Relaxed structures: P4/mmm TiAl(001) on Fdd2 Ba3P4(100)

15 cells of TiAl(001) on 2 of Ba3P4(100), with [120] along [001]; the film is strained by −1.5% and −3.2% in the plane and +2.6% along its normal. The learned potential PET-MAD placed the film on the substrate, for up to three pairs of terminations. DFT then relaxed up to 6 Å on each side of the interface, with the rest of the substrate held and the rest of the film rigid, and the same atoms of each slab alone.

The interface (45 Al, 36 Ba, 48 P and 45 Ti atoms), relaxed in r2SCAN+rVV10:
174
Lattice="6.1838 0 0 0 18.217 0 0 0 48" pbc="T T F"
P 4.902 2.938 6.736
P 1.81 12.047 6.736
P 5.081 4.742 7.868
P 1.99 13.851 7.868
Ba 2.022 3.933 8.061
Ba 5.114 13.041 8.061
Ba 5.094 7.509 8.965
Ba 2.002 16.618 8.965
Ba 4.992 1.709 9.42
Ba 1.9 10.817 9.42
P 4.453 4.696 10.145
P 1.361 13.805 10.145
P 1.821 1.351 10.276
P 4.913 10.46 10.276
P 2.807 6.134 10.652
P 5.899 15.242 10.652
P 3.121 0.003 11.477
P 0.029 9.111 11.477
Ba 0.055 5.976 12.491
Ba 3.147 15.085 12.491
Ba 0.003 0 12.583
Ba 3.095 9.108 12.583
Ba 3.145 3.077 12.661
Ba 0.053 12.185 12.661
P 6.146 9.052 13.737
P 3.054 18.161 13.737
P 0.13 3.161 14.018
P 3.222 12.27 14.018
P 4.768 7.716 14.855
P 1.676 16.824 14.855
P 1.508 4.498 15.136
P 4.6 13.606 15.136
Ba 1.599 7.631 16.212
Ba 4.691 16.739 16.212
Ba 4.641 4.554 16.289
Ba 1.549 13.663 16.289
Ba 1.599 1.478 16.367
Ba 4.691 10.586 16.367
P 1.508 4.611 17.443
P 4.6 13.719 17.443
P 4.768 1.393 17.724
P 1.676 10.501 17.724
P 0.13 5.947 18.561
P 3.222 15.056 18.561
P 6.146 0.056 18.842
P 3.054 9.165 18.842
Ba 3.145 6.032 19.918
Ba 0.053 15.14 19.918
Ba 3.095 0 19.995
Ba 0.003 9.108 19.995
Ba 0.053 3.077 20.073
Ba 3.145 12.185 20.073
P 3.054 9.052 21.149
P 6.146 18.161 21.149
P 3.222 3.161 21.43
P 0.13 12.27 21.43
P 1.676 7.716 22.267
P 4.768 16.824 22.267
P 4.6 4.498 22.548
P 1.508 13.606 22.548
Ba 4.696 7.691 23.648
Ba 1.563 4.546 23.68
Ba 4.639 13.609 23.725
Ba 1.569 16.789 23.653
Ba 4.649 1.464 23.816
Ba 1.573 10.574 23.823
P 4.628 4.576 24.838
P 1.533 13.757 24.892
P 4.686 10.575 25.198
P 1.523 1.518 25.289
P 3.271 5.882 25.975
P 0.106 15.06 25.971
P 2.974 0.167 26.216
P 6.13 9.235 26.225
Ba 0.178 6.13 27.078
Ba 3.207 15.412 27.285
Ba 3.142 8.907 27.482
Ba 3.175 3.087 27.616
Ba 0.055 12.163 27.558
Ba 0.015 17.974 27.568
P 2.72 0.056 29.381
P 2.407 5.987 29.413
P 5.135 7.48 29.506
P 1.252 14.54 29.478
Ti 1.976 16.436 30.906
Ti 0.845 0.718 30.998
Ti 4.398 5.464 30.968
Ti 0.702 6.755 30.951
Ti 3.226 7.93 31.037
Ti 5.687 9.295 31.046
Ti 3.147 13.948 31.035
Ti 5.642 15.194 31.021
Ti 4.493 17.69 31.008
Ti 3.288 1.849 31.05
Ti 5.693 3.054 31.104
Ti 1.963 4.255 31.076
Ti 0.652 12.757 31.126
Ti 1.978 10.403 31.157
Ti 4.374 11.583 31.166
Al 3.813 15.844 33.039
Al 0.14 17.052 33.034
Al 2.606 0.03 33.074
Al 5.102 1.245 33.073
Al 1.375 2.465 33.079
Al 3.842 3.695 33.082
Al 0.109 4.923 33.052
Al 2.583 6.116 33.081
Al 5.059 7.325 33.08
Al 1.332 8.528 33.069
Al 3.813 9.736 33.099
Al 0.092 10.974 33.126
Al 2.559 12.211 33.112
Al 5.028 13.429 33.097
Al 1.343 14.646 33.08
Ti 5.688 3.082 35.14
Ti 1.977 4.298 35.145
Ti 1.956 10.364 35.148
Ti 4.431 11.586 35.147
Ti 0.741 0.643 35.162
Ti 3.216 1.867 35.169
Ti 4.45 5.51 35.191
Ti 0.728 6.72 35.189
Ti 3.192 7.931 35.176
Ti 5.67 9.142 35.179
Ti 0.722 12.811 35.172
Ti 3.203 14.034 35.167
Ti 5.677 15.246 35.162
Ti 1.974 16.448 35.194
Ti 4.452 17.654 35.156
Al 2.587 0.047 37.222
Al 5.061 1.262 37.222
Al 1.35 2.476 37.222
Al 3.824 3.691 37.222
Al 0.114 4.905 37.222
Al 2.587 6.12 37.222
Al 5.061 7.334 37.222
Al 1.35 8.549 37.222
Al 3.824 9.763 37.222
Al 0.114 10.977 37.222
Al 2.587 12.192 37.222
Al 5.061 13.406 37.222
Al 1.35 14.621 37.222
Al 3.824 15.835 37.222
Al 0.114 17.05 37.222
Ti 0.733 0.654 39.309
Ti 3.207 1.868 39.309
Ti 5.68 3.083 39.309
Ti 1.97 4.297 39.309
Ti 4.444 5.511 39.309
Ti 0.733 6.726 39.309
Ti 3.207 7.94 39.309
Ti 5.68 9.155 39.309
Ti 1.97 10.369 39.309
Ti 4.444 11.584 39.309
Ti 0.733 12.798 39.309
Ti 3.207 14.013 39.309
Ti 5.68 15.227 39.309
Ti 1.97 16.442 39.309
Ti 4.444 17.656 39.309
Al 2.584 0.045 41.294
Al 5.058 1.259 41.294
Al 1.347 2.474 41.294
Al 3.821 3.688 41.294
Al 0.111 4.902 41.294
Al 2.584 6.117 41.294
Al 5.058 7.331 41.294
Al 1.347 8.546 41.294
Al 3.821 9.76 41.294
Al 0.111 10.975 41.294
Al 2.584 12.189 41.294
Al 5.058 13.404 41.294
Al 1.347 14.618 41.294
Al 3.821 15.833 41.294
Al 0.111 17.047 41.294

The strained slab of P4/mmm TiAl(001) alone (45 Al and 45 Ti atoms), relaxed in r2SCAN+rVV10:
90
Lattice="6.1838 0 0 0 18.217 0 0 0 24" pbc="T T F"
Ti 0.752 0.657 6.861
Ti 3.226 1.871 6.861
Ti 5.7 3.086 6.861
Ti 1.99 4.301 6.861
Ti 4.463 5.515 6.861
Ti 0.752 6.73 6.861
Ti 3.225 7.944 6.861
Ti 5.699 9.159 6.861
Ti 1.989 10.373 6.861
Ti 4.463 11.587 6.861
Ti 0.753 12.802 6.861
Ti 3.226 14.016 6.861
Ti 5.7 15.231 6.861
Ti 1.989 16.446 6.861
Ti 4.462 17.66 6.861
Al 2.607 0.05 8.862
Al 5.081 1.264 8.862
Al 1.371 2.479 8.861
Al 3.844 3.693 8.861
Al 0.134 4.908 8.861
Al 2.607 6.122 8.861
Al 5.081 7.337 8.861
Al 1.37 8.551 8.862
Al 3.844 9.766 8.862
Al 0.134 10.98 8.861
Al 2.608 12.195 8.862
Al 5.081 13.409 8.861
Al 1.371 14.624 8.862
Al 3.844 15.838 8.862
Al 0.134 17.053 8.862
Ti 0.752 0.657 10.965
Ti 3.226 1.872 10.965
Ti 5.699 3.086 10.965
Ti 1.989 4.301 10.965
Ti 4.463 5.515 10.965
Ti 0.752 6.73 10.965
Ti 3.226 7.944 10.965
Ti 5.699 9.159 10.965
Ti 1.989 10.373 10.965
Ti 4.463 11.588 10.965
Ti 0.752 12.802 10.965
Ti 3.226 14.016 10.965
Ti 5.699 15.231 10.965
Ti 1.989 16.445 10.965
Ti 4.463 17.66 10.965
Al 2.607 0.05 13.017
Al 5.081 1.265 13.017
Al 1.37 2.479 13.017
Al 3.844 3.694 13.017
Al 0.134 4.908 13.017
Al 2.607 6.122 13.017
Al 5.081 7.337 13.017
Al 1.37 8.552 13.017
Al 3.844 9.766 13.017
Al 0.134 10.98 13.017
Al 2.607 12.195 13.017
Al 5.081 13.409 13.017
Al 1.37 14.624 13.017
Al 3.844 15.838 13.017
Al 0.134 17.053 13.017
Ti 0.753 0.656 15.103
Ti 3.227 1.871 15.103
Ti 5.7 3.085 15.103
Ti 1.99 4.3 15.103
Ti 4.464 5.514 15.103
Ti 0.753 6.729 15.103
Ti 3.227 7.943 15.103
Ti 5.7 9.158 15.103
Ti 1.99 10.372 15.103
Ti 4.464 11.587 15.103
Ti 0.753 12.801 15.103
Ti 3.227 14.016 15.103
Ti 5.7 15.23 15.103
Ti 1.99 16.445 15.103
Ti 4.464 17.659 15.103
Al 2.604 0.047 17.088
Al 5.078 1.262 17.088
Al 1.368 2.477 17.088
Al 3.841 3.691 17.088
Al 0.131 4.905 17.088
Al 2.604 6.12 17.088
Al 5.078 7.334 17.088
Al 1.368 8.549 17.088
Al 3.841 9.763 17.088
Al 0.131 10.978 17.088
Al 2.604 12.192 17.088
Al 5.078 13.407 17.088
Al 1.368 14.621 17.088
Al 3.841 15.836 17.088
Al 0.131 17.05 17.088

The interface (45 Al, 36 Ba, 48 P and 45 Ti atoms), relaxed in r2SCAN+rVV10:
174
Lattice="6.1838 0 0 0 18.217 0 0 0 48" pbc="T T F"
P 4.902 2.938 6.837
P 1.81 12.047 6.837
P 5.081 4.742 7.968
P 1.99 13.851 7.968
Ba 2.022 3.933 8.162
Ba 5.114 13.041 8.162
Ba 5.094 7.509 9.066
Ba 2.002 16.618 9.066
Ba 4.992 1.709 9.52
Ba 1.9 10.817 9.52
P 4.453 4.696 10.246
P 1.361 13.805 10.246
P 1.821 1.351 10.377
P 4.913 10.46 10.377
P 2.807 6.134 10.753
P 5.899 15.242 10.753
P 3.121 0.003 11.578
P 0.029 9.111 11.578
Ba 0.055 5.976 12.592
Ba 3.147 15.085 12.592
Ba 0.003 0 12.684
Ba 3.095 9.108 12.684
Ba 3.145 3.077 12.762
Ba 0.053 12.185 12.762
P 6.146 9.052 13.838
P 3.054 18.161 13.838
P 0.13 3.161 14.119
P 3.222 12.27 14.119
P 4.768 7.716 14.955
P 1.676 16.824 14.955
P 1.508 4.498 15.237
P 4.6 13.606 15.237
Ba 1.599 7.631 16.313
Ba 4.691 16.739 16.313
Ba 4.641 4.554 16.39
Ba 1.549 13.663 16.39
Ba 1.599 1.478 16.468
Ba 4.691 10.586 16.468
P 1.508 4.611 17.544
P 4.6 13.719 17.544
P 4.768 1.393 17.825
P 1.676 10.501 17.825
P 0.13 5.947 18.661
P 3.222 15.056 18.661
P 6.146 0.056 18.943
P 3.054 9.165 18.943
Ba 3.145 6.032 20.019
Ba 0.053 15.14 20.019
Ba 3.095 0 20.096
Ba 0.003 9.108 20.096
Ba 0.053 3.077 20.174
Ba 3.145 12.185 20.174
P 3.054 9.052 21.25
P 6.146 18.161 21.25
P 3.222 3.161 21.531
P 0.13 12.27 21.531
P 1.676 7.716 22.367
P 4.768 16.824 22.367
P 4.6 4.498 22.649
P 1.508 13.606 22.649
Ba 1.596 16.728 23.674
Ba 4.566 1.489 23.778
Ba 1.538 4.572 23.756
Ba 4.659 7.617 23.783
Ba 4.644 13.633 23.824
Ba 1.602 10.575 23.938
P 1.478 1.623 25.039
P 4.626 4.554 24.97
P 1.522 13.704 24.988
P 4.768 10.487 25.434
P 2.786 0.189 26.048
P 3.234 5.83 26.111
P 0.094 14.949 26.137
P 0.049 9.128 26.441
Ba 5.835 18.151 26.958
Ba 0.161 5.926 27.354
Ba 3.042 15.239 27.512
Ba 3.04 2.882 27.663
Ba 3.247 8.779 27.716
Ba 0.102 12.123 27.726
P 0.2 8.874 28.752
P 1.095 16.884 29.204
P 3.103 17.94 29.171
P 4.168 6.172 29.53
Al 5.034 8.281 30.838
Al 1.206 3.386 30.931
Al 1.299 9.576 30.877
Al 3.783 10.762 30.903
Al 2.483 13.083 30.875
Al 5.045 2.14 30.995
Al 3.68 4.456 31.041
Al 0.012 5.747 31.003
Al 2.428 6.995 30.972
Al 4.934 14.31 31.002
Al 2.551 0.972 31.09
Al 6.172 11.97 31.088
Al 1.242 15.477 31.079
Al 3.781 16.74 31.121
Al 0.066 17.945 31.098
Ti 4.34 6.416 32.93
Ti 0.649 7.679 32.869
Ti 3.15 8.888 32.853
Ti 5.618 10.097 32.944
Ti 0.702 1.562 33.022
Ti 3.126 2.789 33.003
Ti 5.583 3.966 33.05
Ti 1.841 5.205 33.041
Ti 1.896 11.303 32.981
Ti 3.081 14.893 33.007
Ti 4.41 0.378 33.062
Ti 4.332 12.499 33.074
Ti 0.619 13.692 33.061
Ti 5.58 16.101 33.063
Ti 1.91 17.341 33.125
Al 2.517 0.97 35.132
Al 4.981 2.181 35.124
Al 1.267 3.394 35.119
Al 3.732 4.617 35.1
Al 0.02 5.838 35.086
Al 2.501 7.056 35.064
Al 4.98 8.253 35.061
Al 1.271 9.455 35.069
Al 3.733 10.651 35.088
Al 0.023 11.866 35.111
Al 2.488 13.088 35.122
Al 4.963 14.304 35.131
Al 1.26 15.516 35.134
Al 3.747 16.737 35.13
Al 0.036 17.962 35.129
Ti 4.356 0.35 37.171
Ti 0.646 1.565 37.171
Ti 3.12 2.779 37.171
Ti 5.593 3.994 37.171
Ti 1.883 5.208 37.171
Ti 4.356 6.423 37.171
Ti 0.646 7.637 37.171
Ti 3.12 8.852 37.171
Ti 5.593 10.066 37.171
Ti 1.883 11.281 37.171
Ti 4.356 12.495 37.171
Ti 0.646 13.71 37.171
Ti 3.12 14.924 37.171
Ti 5.593 16.139 37.171
Ti 1.883 17.353 37.171
Al 2.5 0.956 39.229
Al 4.973 2.171 39.229
Al 1.263 3.385 39.229
Al 3.736 4.599 39.229
Al 0.026 5.814 39.229
Al 2.5 7.029 39.229
Al 4.973 8.243 39.229
Al 1.263 9.457 39.229
Al 3.736 10.672 39.229
Al 0.026 11.886 39.229
Al 2.5 13.101 39.229
Al 4.973 14.315 39.229
Al 1.263 15.53 39.229
Al 3.736 16.744 39.229
Al 0.026 17.959 39.229
Ti 4.353 0.353 41.208
Ti 0.642 1.567 41.208
Ti 3.116 2.781 41.208
Ti 5.59 3.996 41.208
Ti 1.879 5.21 41.208
Ti 4.353 6.425 41.208
Ti 0.642 7.639 41.208
Ti 3.116 8.854 41.208
Ti 5.59 10.068 41.208
Ti 1.879 11.283 41.208
Ti 4.353 12.497 41.208
Ti 0.642 13.712 41.208
Ti 3.116 14.926 41.208
Ti 5.59 16.141 41.208
Ti 1.879 17.355 41.208

The strained slab of P4/mmm TiAl(001) alone (45 Al and 45 Ti atoms), relaxed in r2SCAN+rVV10:
90
Lattice="6.1838 0 0 0 18.217 0 0 0 24" pbc="T T F"
Al 2.477 0.955 6.92
Al 4.95 2.169 6.919
Al 1.24 3.384 6.919
Al 3.714 4.598 6.92
Al 0.003 5.813 6.92
Al 2.477 7.027 6.921
Al 4.951 8.242 6.921
Al 1.241 9.456 6.92
Al 3.714 10.671 6.92
Al 0.004 11.885 6.919
Al 2.477 13.1 6.919
Al 4.95 14.314 6.919
Al 1.24 15.528 6.92
Al 3.714 16.743 6.92
Al 0.003 17.957 6.92
Ti 4.332 0.348 8.881
Ti 0.622 1.562 8.881
Ti 3.095 2.777 8.881
Ti 5.569 3.991 8.881
Ti 1.858 5.205 8.881
Ti 4.332 6.42 8.881
Ti 0.622 7.635 8.881
Ti 3.096 8.85 8.881
Ti 5.569 10.064 8.881
Ti 1.859 11.278 8.881
Ti 4.332 12.493 8.881
Ti 0.622 13.707 8.881
Ti 3.095 14.921 8.881
Ti 5.569 16.136 8.881
Ti 1.859 17.35 8.881
Al 2.477 0.955 10.995
Al 4.951 2.17 10.995
Al 1.241 3.384 10.995
Al 3.714 4.599 10.995
Al 0.004 5.813 10.994
Al 2.477 7.028 10.994
Al 4.951 8.242 10.994
Al 1.241 9.457 10.995
Al 3.714 10.671 10.995
Al 0.004 11.886 10.995
Al 2.478 13.1 10.995
Al 4.951 14.315 10.995
Al 1.241 15.529 10.995
Al 3.714 16.743 10.995
Al 0.004 17.958 10.994
Ti 4.333 0.348 13.052
Ti 0.623 1.563 13.052
Ti 3.096 2.777 13.052
Ti 5.57 3.992 13.052
Ti 1.859 5.206 13.052
Ti 4.333 6.42 13.052
Ti 0.623 7.635 13.052
Ti 3.096 8.85 13.052
Ti 5.57 10.064 13.052
Ti 1.859 11.278 13.052
Ti 4.333 12.493 13.052
Ti 0.623 13.707 13.052
Ti 3.096 14.922 13.052
Ti 5.57 16.136 13.052
Ti 1.859 17.351 13.052
Al 2.476 0.954 15.111
Al 4.95 2.168 15.111
Al 1.239 3.383 15.111
Al 3.713 4.597 15.111
Al 0.003 5.812 15.111
Al 2.476 7.026 15.111
Al 4.95 8.241 15.111
Al 1.239 9.455 15.111
Al 3.713 10.67 15.111
Al 0.003 11.884 15.111
Al 2.476 13.098 15.111
Al 4.95 14.313 15.111
Al 1.239 15.527 15.111
Al 3.713 16.742 15.111
Al 0.003 17.956 15.111
Ti 4.329 0.35 17.09
Ti 0.619 1.565 17.09
Ti 3.093 2.779 17.09
Ti 5.566 3.994 17.09
Ti 1.856 5.208 17.09
Ti 4.329 6.423 17.09
Ti 0.619 7.637 17.09
Ti 3.093 8.852 17.09
Ti 5.566 10.066 17.09
Ti 1.856 11.28 17.09
Ti 4.329 12.495 17.09
Ti 0.619 13.71 17.09
Ti 3.093 14.924 17.09
Ti 5.566 16.138 17.09
Ti 1.856 17.353 17.09
